Relaxed surfaces of TiPt7 (Fm-3m)

Miller indices refer to the conventional cell with roughly a = 7.9 Å. A slab's termination, or an adsorbate's site, needn't be the most stable one. Unless it was free, the lattice is the bulk crystal's, which may come from another functional.

A (111) slab (14 Pt and 2 Ti atoms), relaxed in RPBE with the first 8 atoms held:
16
Lattice="5.6352 0 0 -2.8176 4.8802 0 0 0 21.6017" pbc="T T F"
Pt 1.377 0.795 6.148
Pt 4.259 0.795 6.148
Pt 0 3.253 6.095
Pt 2.818 3.291 6.148
Ti 0 0 8.401
Pt 2.818 0 8.401
Pt -1.409 2.44 8.401
Pt 1.409 2.44 8.401
Pt 0 1.63 10.713
Pt 2.818 1.627 10.716
Pt -1.406 4.065 10.713
Pt 1.406 4.065 10.713
Ti 0 3.253 12.91
Pt 1.417 0.818 13.023
Pt 4.218 0.818 13.023
Pt 2.818 3.244 13.023

A (111) slab (14 Pt and 2 Ti atoms), relaxed in RPBE with the first 8 atoms held:
16
Lattice="5.6352 0 0 -2.8176 4.8802 0 0 0 21.6017" pbc="T T F"
Pt 1.418 0.818 6.091
Pt 4.218 0.818 6.091
Pt 2.818 3.243 6.091
Ti 0 3.253 6.201
Pt 0 1.627 8.401
Pt 2.818 1.627 8.401
Pt -1.409 4.067 8.401
Pt 1.409 4.067 8.401
Pt 2.818 0.003 10.687
Pt 1.411 2.439 10.687
Pt 4.224 2.439 10.687
Ti 0 0 10.936
Pt 1.388 0.801 13.012
Pt 4.248 0.801 13.012
Pt 0 3.253 13.01
Pt 2.818 3.278 13.012

A (111) slab with H added as an adsorbate (1 H, 42 Pt and 6 Ti atoms), relaxed in RPBE with the first 24 atoms held:
49
Lattice="0 9.7604 0 -8.4528 4.8802 0 0 0 21.6017" pbc="T T F"
Pt -1.377 0.795 6.148
Pt -5.635 3.253 6.095
Pt -2.818 3.291 6.148
Pt 0 3.253 6.095
Pt -7.076 5.675 6.148
Pt -4.194 5.675 6.148
Pt -1.441 5.675 6.148
Pt -2.818 8.134 6.095
Pt -5.635 8.171 6.148
Pt 0 8.171 6.148
Pt -7.012 10.555 6.148
Pt -4.259 10.555 6.148
Ti 0 0 8.401
Pt -4.226 2.44 8.401
Pt -1.409 2.44 8.401
Pt -5.635 4.88 8.401
Ti -2.818 4.88 8.401
Pt 0 4.88 8.401
Pt -7.044 7.32 8.401
Pt -4.226 7.32 8.401
Pt -1.409 7.32 8.401
Ti -5.635 9.76 8.401
Pt -2.818 9.76 8.401
Pt -7.044 12.201 8.401
Pt -2.816 1.626 10.73
Pt -7.038 4.063 10.698
Pt -4.225 4.056 10.729
Pt -1.412 4.054 10.73
Pt -8.448 6.511 10.714
Pt -5.629 6.509 10.716
Pt -2.818 6.507 10.705
Pt -7.044 8.948 10.705
Pt -1.41 8.942 10.714
Pt -4.217 8.957 10.73
Pt -8.452 11.381 10.716
Pt -5.625 11.391 10.729
Ti -5.681 3.28 12.903
Ti -8.442 8.133 12.913
Ti -2.812 8.125 12.913
Pt -1.386 0.8 13.012
Pt -7.011 5.674 13.025
Pt -4.223 5.717 13.022
Pt -1.404 5.717 13.025
Pt -5.653 8.118 13.025
Pt -7.063 10.559 13.022
Pt -8.419 12.995 13.025
Pt -2.777 3.273 13.084
Pt -4.223 10.529 13.084
H -3.85 2.223 14.058

A (111) slab with H added as an adsorbate (1 H, 42 Pt and 6 Ti atoms), relaxed in RPBE with the first 24 atoms held:
49
Lattice="0 9.7604 0 -8.4528 4.8802 0 0 0 21.6017" pbc="T T F"
Pt -1.377 0.795 6.148
Pt -5.635 3.253 6.095
Pt -2.818 3.291 6.148
Pt 0 3.253 6.095
Pt -7.076 5.675 6.148
Pt -4.194 5.675 6.148
Pt -1.441 5.675 6.148
Pt -2.818 8.134 6.095
Pt -5.635 8.171 6.148
Pt 0 8.171 6.148
Pt -7.012 10.555 6.148
Pt -4.259 10.555 6.148
Ti 0 0 8.401
Pt -4.226 2.44 8.401
Pt -1.409 2.44 8.401
Pt -5.635 4.88 8.401
Ti -2.818 4.88 8.401
Pt 0 4.88 8.401
Pt -7.044 7.32 8.401
Pt -4.226 7.32 8.401
Pt -1.409 7.32 8.401
Ti -5.635 9.76 8.401
Pt -2.818 9.76 8.401
Pt -7.044 12.201 8.401
Pt -2.807 1.621 10.727
Pt 0 1.628 10.729
Pt -7.043 4.066 10.729
Pt -4.228 4.062 10.708
Pt -1.404 4.067 10.708
Pt -5.646 6.501 10.727
Pt -2.82 6.511 10.708
Pt 0 6.519 10.727
Pt -7.049 8.948 10.708
Pt -4.224 8.943 10.708
Pt -1.41 8.947 10.729
Pt -5.632 11.391 10.708
Ti -5.613 3.24 12.907
Ti 0 3.28 12.907
Ti -2.84 8.121 12.907
Pt -2.82 3.247 13.021
Pt -4.23 5.699 13.021
Pt -1.402 5.694 13.021
Pt -5.632 8.128 13.021
Pt -7.051 10.574 13.021
Pt -4.223 10.579 13.021
Pt -1.443 0.833 13.08
Pt -7.009 5.714 13.08
Pt 0 8.094 13.08
H 0 0 13.944

A (111) slab with H added as an adsorbate (1 H, 42 Pt and 6 Ti atoms), relaxed in RPBE with the first 24 atoms held:
49
Lattice="0 9.7604 0 -8.4528 4.8802 0 0 0 21.6017" pbc="T T F"
Pt -1.377 0.795 6.148
Pt -5.635 3.253 6.095
Pt -2.818 3.291 6.148
Pt 0 3.253 6.095
Pt -7.076 5.675 6.148
Pt -4.194 5.675 6.148
Pt -1.441 5.675 6.148
Pt -2.818 8.134 6.095
Pt -5.635 8.171 6.148
Pt 0 8.171 6.148
Pt -7.012 10.555 6.148
Pt -4.259 10.555 6.148
Ti 0 0 8.401
Pt -4.226 2.44 8.401
Pt -1.409 2.44 8.401
Pt -5.635 4.88 8.401
Ti -2.818 4.88 8.401
Pt 0 4.88 8.401
Pt -7.044 7.32 8.401
Pt -4.226 7.32 8.401
Pt -1.409 7.32 8.401
Ti -5.635 9.76 8.401
Pt -2.818 9.76 8.401
Pt -7.044 12.201 8.401
Pt -2.818 1.627 10.728
Pt -0.007 1.625 10.72
Pt -7.033 4.061 10.714
Pt -4.221 4.061 10.72
Pt -1.414 4.061 10.72
Pt -5.635 6.507 10.718
Pt -2.818 6.52 10.714
Pt 0 6.507 10.718
Pt -7.055 8.941 10.714
Pt -4.224 8.954 10.72
Pt -1.411 8.954 10.72
Pt -5.628 11.386 10.72
Ti -5.659 3.267 12.904
Ti -8.429 8.147 12.904
Ti -2.818 8.106 12.904
Pt -7.03 5.692 13.023
Pt -4.232 5.707 13.023
Pt -1.403 5.707 13.023
Pt -5.644 8.122 13.023
Pt -7.058 10.572 13.023
Pt -8.444 13.002 13.023
Pt -1.39 0.803 13.08
Pt -2.818 3.275 13.08
Pt -4.245 10.563 13.08
H -2.818 1.627 13.979

A (111) slab with H added as an adsorbate (1 H, 42 Pt and 6 Ti atoms), relaxed in RPBE with the first 24 atoms held:
49
Lattice="0 9.7604 0 -8.4528 4.8802 0 0 0 21.6017" pbc="T T F"
Pt -1.418 0.818 6.091
Pt -2.818 3.243 6.091
Pt -7.035 5.699 6.091
Pt -4.235 5.699 6.091
Pt -1.4 5.699 6.091
Pt -5.635 8.124 6.091
Pt 0 8.124 6.091
Pt -7.053 10.579 6.091
Pt -4.218 10.579 6.091
Ti -5.635 3.253 6.201
Ti 0 3.253 6.201
Ti -2.818 8.134 6.201
Pt -2.818 1.627 8.401
Pt 0 1.627 8.401
Pt -7.044 4.067 8.401
Pt -4.226 4.067 8.401
Pt -1.409 4.067 8.401
Pt -5.635 6.507 8.401
Pt -2.818 6.507 8.401
Pt 0 6.507 8.401
Pt -7.044 8.947 8.401
Pt -4.226 8.947 8.401
Pt -1.409 8.947 8.401
Pt -5.635 11.387 8.401
Pt -1.398 2.446 10.705
Pt -4.212 2.451 10.685
Pt -5.651 4.887 10.685
Pt 0 4.868 10.705
Pt -7.055 7.326 10.705
Pt -4.241 7.331 10.685
Pt -1.411 7.303 10.685
Pt -2.801 9.767 10.685
Pt -7.042 12.183 10.685
Ti 0 0.009 10.929
Ti -2.81 4.876 10.929
Ti -5.643 9.756 10.929
Pt -5.635 3.253 13.003
Pt -2.826 3.278 13.013
Pt -7.061 5.675 13.013
Pt -4.209 5.683 13.002
Pt -1.434 5.689 13.013
Pt -2.818 8.134 13.003
Pt -5.627 8.158 13.013
Pt 0 8.154 13.002
Pt -7.019 10.569 13.013
Pt -4.244 10.563 13.002
Pt -1.392 10.555 13.013
Pt 0 3.253 13.132
H 0 3.253 14.691

A (111) slab with OH added as an adsorbate (1 H, 1 O, 42 Pt and 6 Ti atoms), relaxed in RPBE with the first 24 atoms held:
50
Lattice="0 9.7604 0 -8.4528 4.8802 0 0 0 21.6017" pbc="T T F"
Pt -1.377 0.795 6.148
Pt -5.635 3.253 6.095
Pt -2.818 3.291 6.148
Pt 0 3.253 6.095
Pt -7.076 5.675 6.148
Pt -4.194 5.675 6.148
Pt -1.441 5.675 6.148
Pt -2.818 8.134 6.095
Pt -5.635 8.171 6.148
Pt 0 8.171 6.148
Pt -7.012 10.555 6.148
Pt -4.259 10.555 6.148
Ti 0 0 8.401
Pt -4.226 2.44 8.401
Pt -1.409 2.44 8.401
Pt -5.635 4.88 8.401
Ti -2.818 4.88 8.401
Pt 0 4.88 8.401
Pt -7.044 7.32 8.401
Pt -4.226 7.32 8.401
Pt -1.409 7.32 8.401
Ti -5.635 9.76 8.401
Pt -2.818 9.76 8.401
Pt -7.044 12.201 8.401
Pt -2.832 1.635 10.715
Pt -0.013 1.63 10.708
Pt -7.04 4.065 10.693
Pt -4.224 4.074 10.675
Pt -1.407 4.074 10.715
Pt -5.639 6.499 10.711
Pt -2.814 6.521 10.714
Pt -7.054 8.937 10.714
Pt -4.231 8.942 10.715
Pt -1.418 8.957 10.708
Pt -8.447 11.395 10.711
Pt -5.64 11.381 10.675
Ti 0 3.253 12.91
Ti -2.817 8.134 12.91
Pt -1.435 0.828 13.016
Pt -2.843 3.254 13.001
Pt -7.052 5.713 13.003
Pt -4.243 5.714 12.999
Pt -1.412 5.704 13.016
Pt -5.646 8.131 13.016
Pt -0.021 8.131 13.003
Pt -7.07 10.578 12.999
Pt -4.239 10.595 13.001
Ti -5.632 3.252 13.486
O -5.701 3.292 15.274
H -6.345 3.663 15.896

A (111) slab (42 Pt and 6 Ti atoms), relaxed in RPBE with the first 24 atoms held:
48
Lattice="0 9.7604 0 -8.4528 4.8802 0 0 0 21.6017" pbc="T T F"
Pt -1.377 0.795 6.148
Pt -5.635 3.253 6.095
Pt -2.818 3.291 6.148
Pt 0 3.253 6.095
Pt -7.076 5.675 6.148
Pt -4.194 5.675 6.148
Pt -1.441 5.675 6.148
Pt -2.818 8.134 6.095
Pt -5.635 8.171 6.148
Pt 0 8.171 6.148
Pt -7.012 10.555 6.148
Pt -4.259 10.555 6.148
Ti 0 0 8.401
Pt -4.226 2.44 8.401
Pt -1.409 2.44 8.401
Pt -5.635 4.88 8.401
Ti -2.818 4.88 8.401
Pt 0 4.88 8.401
Pt -7.044 7.32 8.401
Pt -4.226 7.32 8.401
Pt -1.409 7.32 8.401
Ti -5.635 9.76 8.401
Pt -2.818 9.76 8.401
Pt -7.044 12.201 8.401
Pt -2.818 1.627 10.721
Pt -0.001 1.63 10.713
Pt -7.042 4.066 10.714
Pt -4.23 4.066 10.713
Pt -1.407 4.066 10.714
Pt -5.636 6.507 10.721
Pt -2.818 6.511 10.714
Pt -0.001 6.507 10.721
Pt -7.048 8.946 10.714
Pt -4.224 8.946 10.714
Pt -1.412 8.946 10.713
Pt -5.636 11.39 10.713
Ti -5.636 3.254 12.913
Ti -0.001 3.254 12.913
Ti -2.818 8.134 12.913
Pt -1.419 0.819 13.025
Pt -2.82 3.245 13.025
Pt -7.038 5.699 13.025
Pt -4.236 5.699 13.025
Pt -1.402 5.699 13.025
Pt -5.637 8.125 13.025
Pt -0.002 8.125 13.025
Pt -7.054 10.579 13.025
Pt -4.22 10.58 13.025
